Relaxed structures: P4/mmm MnIr(101) on P63/mmc Ti2AlC(0001)

1 cell of MnIr(101) on 3 of Ti2AlC(0001), with [11-1] along [1-100]; the film is strained by +1.4% and −3.1% in the plane and +1.0% along its normal. The learned potential PET-MAD placed the film on the substrate, for up to three pairs of terminations. DFT then relaxed up to 6 Å on each side of the interface, with the rest of the substrate held and the rest of the film rigid, and the same atoms of each slab alone.

The interface (6 Al, 6 C, 12 Ir, 12 Mn and 12 Ti atoms), relaxed in r2SCAN+rVV10:
48
Lattice="0 5.2862 0 -4.578 -2.6431 0 0 0 38.4" pbc="T T F"
Al -4.572 -0.883 6.862
Al -3.046 1.76 6.862
Al -1.52 4.403 6.862
Ti -4.577 0.881 9.094
Ti -1.525 0.881 9.094
Ti -3.051 3.524 9.094
C -3.051 -0.001 10.258
C -4.577 2.642 10.258
C -1.525 2.642 10.258
Ti -4.577 -0.881 11.404
Ti -3.051 1.762 11.404
Ti -1.525 4.405 11.404
Al -3.052 -1.762 13.653
Al -1.526 0.881 13.653
Al 0 3.524 13.653
Ti -3.055 1.767 15.921
Ti -0.003 1.764 15.919
Ti -1.515 4.399 15.902
C -3.06 0.003 17.036
C -4.565 -2.629 17.072
C -1.529 2.625 17.074
Ti -2.999 -1.708 18.224
Ti -1.544 0.807 18.218
Ti -0.034 3.546 18.249
Ir -1.433 4.226 20.436
Ir -3.668 0.213 20.477
Mn -1.413 1.641 20.689
Mn -3.758 2.852 20.657
Mn -4.521 1.482 22.733
Ir -4.514 -1.129 22.787
Mn -2.218 0.183 22.752
Ir -2.228 2.849 22.79
Mn -3.037 -1.218 24.965
Ir -0.746 0.101 24.952
Ir -3.035 1.423 24.954
Mn -0.746 2.749 24.958
Ir -3.854 0.003 27.131
Mn -1.565 1.324 27.131
Mn -3.854 2.646 27.131
Ir -1.565 3.967 27.131
Mn -2.4 -0.123 29.326
Ir -0.111 1.199 29.326
Ir -2.4 2.52 29.326
Mn -0.111 3.842 29.326
Mn -3.236 -1.57 31.521
Ir -0.947 -0.249 31.521
Ir -3.236 1.073 31.521
Mn -0.947 2.394 31.521

The strained slab of P4/mmm MnIr(101) alone (12 Ir and 12 Mn atoms), relaxed in r2SCAN+rVV10:
24
Lattice="0 5.2862 0 -4.578 -2.6431 0 0 0 24" pbc="T T F"
Mn -1.41 1.537 6.5
Mn -3.699 2.858 6.5
Ir -3.697 0.218 6.613
Ir -1.409 4.183 6.613
Mn -2.212 0.148 8.735
Mn -4.501 1.469 8.735
Ir -4.503 -1.177 8.757
Ir -2.214 2.788 8.757
Mn -3.038 -1.282 10.92
Ir -0.748 0.041 10.922
Ir -3.037 1.362 10.922
Mn -0.749 2.683 10.92
Ir -3.869 -0.08 13.097
Mn -1.58 1.242 13.097
Mn -3.869 2.563 13.097
Ir -1.58 3.885 13.097
Mn -2.416 -0.206 15.292
Ir -0.127 1.116 15.292
Ir -2.416 2.437 15.292
Mn -0.127 3.759 15.292
Mn -3.252 -1.653 17.487
Ir -0.963 -0.332 17.487
Ir -3.252 0.99 17.487
Mn -0.963 2.312 17.487

The interface (6 Al, 6 C, 12 Ir, 12 Mn and 12 Ti atoms), relaxed in r2SCAN+rVV10:
48
Lattice="0 5.2862 0 -4.578 -2.6431 0 0 0 38.4" pbc="T T F"
Ti -4.577 -0.884 6.907
Ti -3.051 1.76 6.907
Ti -1.525 4.403 6.907
C -3.05 -0.003 8.057
C -4.576 2.64 8.057
C -1.524 2.64 8.057
Ti -4.575 0.878 9.205
Ti -1.523 0.879 9.205
Ti -3.049 3.522 9.205
Al -1.526 -0.881 11.464
Al -3.052 1.762 11.464
Al 0 1.762 11.464
Ti -4.568 0.871 13.735
Ti -1.521 0.873 13.733
Ti -3.046 3.519 13.732
C -3.041 -0.01 14.88
C -4.574 2.632 14.881
C -1.517 2.639 14.88
Ti 0 1.749 16.028
Ti -3.043 1.763 16.022
Ti -1.517 4.395 16.026
Al -3.123 -1.78 18.277
Al -1.567 0.923 18.29
Al -4.316 0.733 18.352
Ir -2.626 -0.317 20.293
Mn -0.312 1.024 20.586
Mn -2.654 2.283 20.568
Ir -0.406 3.66 20.65
Ir -3.455 -1.743 22.735
Mn -3.453 0.891 22.709
Mn -1.198 -0.389 22.759
Ir -1.168 2.233 22.76
Mn -4.27 -0.496 24.926
Ir -1.988 0.828 24.937
Ir -4.269 2.152 24.93
Mn -1.984 3.472 24.934
Ir -2.805 -0.596 27.106
Mn -0.516 0.726 27.106
Mn -2.805 2.047 27.106
Ir -0.516 3.369 27.106
Ir -3.641 -2.043 29.301
Mn -1.352 -0.722 29.301
Mn -3.641 0.6 29.301
Ir -1.352 1.921 29.301
Mn -4.476 -0.847 31.496
Ir -2.187 0.474 31.496
Ir -4.476 1.796 31.496
Mn -2.187 3.117 31.496
